Relaxed surfaces of Ag2HgSnS4 (I-4)

Miller indices refer to the conventional cell with roughly a = 5.9 Å, c = 11.3 Å. A slab's termination, or an adsorbate's site, needn't be the most stable one. Unless it was free, the lattice is the bulk crystal's, which may come from another functional.

A (100) slab (6 Ag, 3 Hg, 12 S and 3 Sn atoms), relaxed in r2SCAN+rVV10 with the first 12 atoms held:
24
Lattice="5.8569 0 0 0 11.3582 0 0 0 23.0994" pbc="T T F"
S 4.324 1.371 10.042
S 1.507 9.987 10.017
S 4.461 7.05 10.128
S 1.421 4.308 10.154
Ag 0 0 11.55
Ag 2.928 2.84 11.55
Sn 0 5.679 11.55
Hg 2.928 8.519 11.55
S 4.436 4.308 12.945
S 1.395 7.05 12.971
S 1.533 1.371 13.057
S 4.35 9.987 13.083
S 4.162 9.814 7.031
S 2.016 1.643 7.138
Sn 3.015 11.233 8.459
Hg 0.265 1.912 8.636
Ag 5.503 8.992 8.84
Ag 2.792 5.817 9.022
Ag 3.065 5.817 14.077
Ag 0.354 8.992 14.259
Hg 5.592 1.912 14.463
Sn 2.842 11.233 14.641
S 3.841 1.643 15.961
S 1.695 9.814 16.069

A (100) slab with O added as an adsorbate (6 Ag, 3 Hg, 1 O, 12 S and 3 Sn atoms), relaxed in r2SCAN+rVV10 with the first 14 atoms held:
25
Lattice="5.8569 0 0 0 11.3582 0 0 0 23.0994" pbc="T T F"
S 4.162 9.814 5.781
S 2.016 1.643 5.888
Sn 3.015 11.233 7.209
Hg 0.265 1.912 7.386
Ag 5.503 8.992 7.59
Ag 2.792 5.817 7.772
S 4.324 1.371 8.792
S 1.507 9.987 8.767
S 1.421 4.308 8.904
S 4.461 7.05 8.878
Ag 0 0 10.3
Ag 2.928 2.84 10.3
Sn 0 5.679 10.3
Hg 2.928 8.519 10.3
S 4.707 4.122 11.706
S 1.654 1.272 11.771
S 1.216 7.185 11.785
S 4.315 10.012 11.819
Ag 2.838 5.483 12.188
Hg 5.749 2.005 13.244
Ag 0.307 9.29 13.184
Sn 2.94 11.293 13.415
O 2.805 3.148 14.172
S 3.758 2.084 14.662
S 1.776 9.962 14.928

A (100) slab with O added as an adsorbate (6 Ag, 3 Hg, 1 O, 12 S and 3 Sn atoms), relaxed in r2SCAN+rVV10 with the first 14 atoms held:
25
Lattice="5.8569 0 0 0 11.3582 0 0 0 23.0994" pbc="T T F"
S 4.162 9.814 5.781
S 2.016 1.643 5.888
Sn 3.015 11.233 7.209
Hg 0.265 1.912 7.386
Ag 5.503 8.992 7.59
Ag 2.792 5.817 7.772
S 4.324 1.371 8.792
S 1.507 9.987 8.767
S 1.421 4.308 8.904
S 4.461 7.05 8.878
Ag 0 0 10.3
Ag 2.928 2.84 10.3
Sn 0 5.679 10.3
Hg 2.928 8.519 10.3
S 1.169 7.248 11.683
S 1.616 1.306 11.768
S 4.545 4.308 11.793
S 4.358 10.021 11.842
Ag 3.249 6.201 12.611
Hg 5.575 1.888 13.087
Ag 0.288 9.142 13.242
Sn 2.813 11.134 13.377
O 3.232 7.971 14.169
S 3.91 1.479 14.705
S 2.232 9.024 14.697

A (100) slab with O added as an adsorbate (6 Ag, 3 Hg, 1 O, 12 S and 3 Sn atoms), relaxed in r2SCAN+rVV10 with the first 14 atoms held:
25
Lattice="5.8569 0 0 0 11.3582 0 0 0 23.0994" pbc="T T F"
S 4.162 9.814 5.781
S 2.016 1.643 5.888
Sn 3.015 11.233 7.209
Hg 0.265 1.912 7.386
Ag 5.503 8.992 7.59
Ag 2.792 5.817 7.772
S 4.324 1.371 8.792
S 1.507 9.987 8.767
S 1.421 4.308 8.904
S 4.461 7.05 8.878
Ag 0 0 10.3
Ag 2.928 2.84 10.3
Sn 0 5.679 10.3
Hg 2.928 8.519 10.3
S 4.806 4.045 11.732
S 1.523 1.417 11.81
S 1.3 7.11 11.764
S 4.635 9.744 11.899
Ag 2.95 5.447 12.026
O 2.062 11.283 12.176
Hg 5.604 1.685 13.336
Ag 0.439 9.018 13.468
Sn 3.25 10.624 13.721
S 3.876 1.286 14.851
S 2.173 9.084 15.082

A (100) slab with O added as an adsorbate (6 Ag, 3 Hg, 1 O, 12 S and 3 Sn atoms), relaxed in r2SCAN+rVV10 with the first 14 atoms held:
25
Lattice="5.8569 0 0 0 11.3582 0 0 0 23.0994" pbc="T T F"
S 4.162 9.814 5.781
S 2.016 1.643 5.888
Sn 3.015 11.233 7.209
Hg 0.265 1.912 7.386
Ag 5.503 8.992 7.59
Ag 2.792 5.817 7.772
S 4.324 1.371 8.792
S 1.507 9.987 8.767
S 1.421 4.308 8.904
S 4.461 7.05 8.878
Ag 0 0 10.3
Ag 2.928 2.84 10.3
Sn 0 5.679 10.3
Hg 2.928 8.519 10.3
S 1.66 1.273 11.775
S 4.714 4.132 11.751
S 1.187 7.222 11.775
S 4.336 9.983 11.852
Ag 2.89 5.591 12.037
Hg 5.695 1.711 13.217
Ag 0.263 9.291 13.325
Sn 2.845 11.133 13.455
S 3.954 1.506 14.749
S 1.942 9.355 15.043
O 1.429 9.968 16.306

A (100) slab with S added as an adsorbate (6 Ag, 3 Hg, 13 S and 3 Sn atoms), relaxed in r2SCAN+rVV10 with the first 14 atoms held:
25
Lattice="5.8569 0 0 0 11.3582 0 0 0 23.0994" pbc="T T F"
S 4.162 9.814 5.781
S 2.016 1.643 5.888
Sn 3.015 11.233 7.209
Hg 0.265 1.912 7.386
Ag 5.503 8.992 7.59
Ag 2.792 5.817 7.772
S 4.324 1.371 8.792
S 1.507 9.987 8.767
S 1.421 4.308 8.904
S 4.461 7.05 8.878
Ag 0 0 10.3
Ag 2.928 2.84 10.3
Sn 0 5.679 10.3
Hg 2.928 8.519 10.3
S 1.273 7.122 11.73
S 4.389 10 11.749
S 1.609 1.298 11.793
S 4.447 4.362 11.795
Hg 5.47 2.215 12.933
Ag 3.478 6.331 12.975
Sn 2.913 11.158 13.274
Ag 5.569 8.387 13.356
S 1.894 9.305 14.565
S 4.135 1.256 14.708
S 3.467 7.949 14.811

A (100) slab with S added as an adsorbate (6 Ag, 3 Hg, 13 S and 3 Sn atoms), relaxed in r2SCAN+rVV10 with the first 14 atoms held:
25
Lattice="5.8569 0 0 0 11.3582 0 0 0 23.0994" pbc="T T F"
S 4.162 9.814 5.781
S 2.016 1.643 5.888
Sn 3.015 11.233 7.209
Hg 0.265 1.912 7.386
Ag 5.503 8.992 7.59
Ag 2.792 5.817 7.772
S 4.324 1.371 8.792
S 1.507 9.987 8.767
S 1.421 4.308 8.904
S 4.461 7.05 8.878
Ag 0 0 10.3
Ag 2.928 2.84 10.3
Sn 0 5.679 10.3
Hg 2.928 8.519 10.3
S 1.537 1.339 11.657
S 4.576 4.232 11.699
S 1.394 7.002 11.802
S 4.304 10.023 11.886
Ag 2.438 5.004 12.861
Ag 0.47 8.979 12.991
Sn 2.793 0.025 13.262
Hg 0.241 2.818 13.27
S 3.899 1.972 14.532
S 2.383 3.394 14.744
S 1.433 10.304 14.792

A (100) slab with S added as an adsorbate (6 Ag, 3 Hg, 13 S and 3 Sn atoms), relaxed in r2SCAN+rVV10 with the first 14 atoms held:
25
Lattice="5.8569 0 0 0 11.3582 0 0 0 23.0994" pbc="T T F"
S 4.162 9.814 5.781
S 2.016 1.643 5.888
Sn 3.015 11.233 7.209
Hg 0.265 1.912 7.386
Ag 5.503 8.992 7.59
Ag 2.792 5.817 7.772
S 4.324 1.371 8.792
S 1.507 9.987 8.767
S 1.421 4.308 8.904
S 4.461 7.05 8.878
Ag 0 0 10.3
Ag 2.928 2.84 10.3
Sn 0 5.679 10.3
Hg 2.928 8.519 10.3
S 4.67 4.162 11.716
S 1.161 7.229 11.748
S 4.229 10.11 11.812
S 1.681 1.208 11.952
Ag 2.887 5.648 12.088
Ag 0.013 9.236 13.266
Hg 0.078 2.169 13.396
Sn 2.696 10.92 13.571
S 4.121 2.7 14.782
S 1.809 9.12 14.775
S 3.635 0.815 15.436

A (100) slab with S added as an adsorbate (6 Ag, 3 Hg, 13 S and 3 Sn atoms), relaxed in r2SCAN+rVV10 with the first 14 atoms held:
25
Lattice="5.8569 0 0 0 11.3582 0 0 0 23.0994" pbc="T T F"
S 4.162 9.814 5.781
S 2.016 1.643 5.888
Sn 3.015 11.233 7.209
Hg 0.265 1.912 7.386
Ag 5.503 8.992 7.59
Ag 2.792 5.817 7.772
S 4.324 1.371 8.792
S 1.507 9.987 8.767
S 1.421 4.308 8.904
S 4.461 7.05 8.878
Ag 0 0 10.3
Ag 2.928 2.84 10.3
Sn 0 5.679 10.3
Hg 2.928 8.519 10.3
S 1.596 1.275 11.747
S 4.732 4.117 11.747
S 1.204 7.213 11.771
S 4.345 10.039 11.816
Ag 2.91 5.581 12.049
Ag 0.261 9.357 13.266
Sn 2.904 11.243 13.389
Hg 0.525 2.302 13.619
S 3.378 2.149 14.345
S 1.949 9.732 14.881
S 5.034 2.402 15.537

A (100) slab with S added as an adsorbate (6 Ag, 3 Hg, 13 S and 3 Sn atoms), relaxed in r2SCAN+rVV10 with the first 14 atoms held:
25
Lattice="5.8569 0 0 0 11.3582 0 0 0 23.0994" pbc="T T F"
S 4.162 9.814 5.781
S 2.016 1.643 5.888
Sn 3.015 11.233 7.209
Hg 0.265 1.912 7.386
Ag 5.503 8.992 7.59
Ag 2.792 5.817 7.772
S 4.324 1.371 8.792
S 1.507 9.987 8.767
S 1.421 4.308 8.904
S 4.461 7.05 8.878
Ag 0 0 10.3
Ag 2.928 2.84 10.3
Sn 0 5.679 10.3
Hg 2.928 8.519 10.3
S 4.797 4.077 11.726
S 1.522 1.332 11.78
S 1.292 7.134 11.775
S 4.324 10.039 11.888
Ag 2.94 5.458 12.058
Ag 0.458 9.149 12.969
Sn 3.034 0.187 13.345
Hg 0.003 1.766 13.636
S 3.641 2.161 14.546
S 1.791 10.027 14.804
S 0.415 0.014 15.556

A (100) slab (6 Ag, 3 Hg, 12 S and 3 Sn atoms), relaxed in r2SCAN+rVV10 with the first 14 atoms held:
24
Lattice="5.8569 0 0 0 11.3582 0 0 0 23.0994" pbc="T T F"
S 4.162 9.814 5.781
S 2.016 1.643 5.888
Sn 3.015 11.233 7.209
Hg 0.265 1.912 7.386
Ag 5.503 8.992 7.59
Ag 2.792 5.817 7.772
S 4.324 1.371 8.792
S 1.507 9.987 8.767
S 1.421 4.308 8.904
S 4.461 7.05 8.878
Ag 0 0 10.3
Ag 2.928 2.84 10.3
Sn 0 5.679 10.3
Hg 2.928 8.519 10.3
S 4.73 4.12 11.748
S 1.708 1.228 11.783
S 1.2 7.206 11.769
S 4.311 10.016 11.818
Ag 2.898 5.569 12.028
Hg 5.774 1.734 13.225
Ag 0.226 9.262 13.232
Sn 2.927 11.191 13.485
S 4.026 1.568 14.744
S 1.788 9.775 14.925

A (100) slab (6 Ag, 3 Hg, 12 S and 3 Sn atoms), relaxed in HSE06+D4 with the first 14 atoms held:
24
Lattice="5.8569 0 0 0 11.3582 0 0 0 23.0994" pbc="T T F"
S 4.162 9.814 5.781
S 2.016 1.643 5.888
Sn 3.015 11.233 7.209
Hg 0.265 1.912 7.386
Ag 5.503 8.992 7.59
Ag 2.792 5.817 7.772
S 4.324 1.371 8.792
S 1.507 9.987 8.767
S 1.421 4.308 8.904
S 4.461 7.05 8.878
Ag 0 0 10.3
Ag 2.928 2.84 10.3
Sn 0 5.679 10.3
Hg 2.928 8.519 10.3
S 4.727 4.146 11.742
S 1.211 7.201 11.734
S 1.689 1.236 11.779
S 4.288 10.017 11.801
Ag 2.917 5.601 12.132
Hg 5.764 1.77 13.207
Ag 0.19 9.188 13.211
Sn 2.911 11.199 13.443
S 4.002 1.572 14.695
S 1.761 9.805 14.877

A (100) slab with O added as an adsorbate (6 Ag, 3 Hg, 1 O, 12 S and 3 Sn atoms), relaxed in HSE06+D4 with the first 14 atoms held:
25
Lattice="5.8569 0 0 0 11.3582 0 0 0 23.0994" pbc="T T F"
S 4.162 9.814 5.781
S 2.016 1.643 5.888
Sn 3.015 11.233 7.209
Hg 0.265 1.912 7.386
Ag 5.503 8.992 7.59
Ag 2.792 5.817 7.772
S 4.324 1.371 8.792
S 1.507 9.987 8.767
S 1.421 4.308 8.904
S 4.461 7.05 8.878
Ag 0 0 10.3
Ag 2.928 2.84 10.3
Sn 0 5.679 10.3
Hg 2.928 8.519 10.3
S 4.707 4.143 11.696
S 1.634 1.28 11.757
S 1.249 7.158 11.753
S 4.286 10.015 11.816
Ag 2.83 5.451 12.33
Ag 0.269 9.136 13.149
Hg 5.731 2.008 13.199
Sn 2.895 11.287 13.372
O 2.807 3.098 14.176
S 3.764 2.021 14.614
S 1.683 10.019 14.877

A (100) slab with O added as an adsorbate (6 Ag, 3 Hg, 1 O, 12 S and 3 Sn atoms), relaxed in HSE06+D4 with the first 14 atoms held:
25
Lattice="5.8569 0 0 0 11.3582 0 0 0 23.0994" pbc="T T F"
S 4.162 9.814 5.781
S 2.016 1.643 5.888
Sn 3.015 11.233 7.209
Hg 0.265 1.912 7.386
Ag 5.503 8.992 7.59
Ag 2.792 5.817 7.772
S 4.324 1.371 8.792
S 1.507 9.987 8.767
S 1.421 4.308 8.904
S 4.461 7.05 8.878
Ag 0 0 10.3
Ag 2.928 2.84 10.3
Sn 0 5.679 10.3
Hg 2.928 8.519 10.3
S 1.21 7.214 11.661
S 1.61 1.295 11.779
S 4.55 4.321 11.788
S 4.331 10.027 11.797
Ag 3.253 6.181 12.713
Hg 5.579 1.988 13.056
Ag 0.211 9.067 13.2
Sn 2.845 11.157 13.34
O 3.191 8.045 14.182
S 2.181 9.11 14.645
S 3.931 1.485 14.668

A (100) slab with S added as an adsorbate (6 Ag, 3 Hg, 13 S and 3 Sn atoms), relaxed in HSE06+D4 with the first 14 atoms held:
25
Lattice="5.8569 0 0 0 11.3582 0 0 0 23.0994" pbc="T T F"
S 4.162 9.814 5.781
S 2.016 1.643 5.888
Sn 3.015 11.233 7.209
Hg 0.265 1.912 7.386
Ag 5.503 8.992 7.59
Ag 2.792 5.817 7.772
S 4.324 1.371 8.792
S 1.507 9.987 8.767
S 1.421 4.308 8.904
S 4.461 7.05 8.878
Ag 0 0 10.3
Ag 2.928 2.84 10.3
Sn 0 5.679 10.3
Hg 2.928 8.519 10.3
S 1.265 7.136 11.699
S 4.369 10.003 11.717
S 1.606 1.291 11.81
S 4.466 4.366 11.785
Hg 5.492 2.268 12.928
Ag 3.425 6.299 12.977
Sn 2.943 11.171 13.25
Ag 5.585 8.437 13.329
S 1.923 9.344 14.528
S 4.175 1.249 14.677
S 3.473 7.978 14.771
